Relaxed surfaces of MnNi2CdSn (P3m1)

Miller indices refer to the conventional cell with roughly a = 4.3 Å, c = 5.3 Å. A slab's termination, or an adsorbate's site, needn't be the most stable one. Unless it was free, the lattice is the bulk crystal's, which may come from another functional.

A (0001) slab (4 Cd, 4 Mn, 8 Ni and 4 Sn atoms), relaxed in r2SCAN with the first 8 atoms held:
20
Lattice="4.2147 0 0 0 7.3023 0 0 0 23.3108" pbc="T T F"
Ni 0 2.418 9.733
Ni 2.107 6.07 9.733
Cd 2.107 1.2 10.842
Cd 0 4.852 10.842
Sn 0 2.407 12.469
Sn 2.107 6.058 12.469
Ni 2.107 1.196 13.551
Ni 0 4.847 13.551
Sn 0 2.459 7.226
Sn 2.107 6.11 7.226
Ni 2.107 1.251 8.23
Ni 0 4.902 8.23
Mn 0 0.02 8.97
Mn 2.107 3.671 8.97
Mn 2.107 3.634 14.437
Mn 0 7.285 14.437
Ni 0 2.407 14.943
Ni 2.107 6.058 14.943
Cd 2.107 1.192 16.153
Cd 0 4.843 16.153
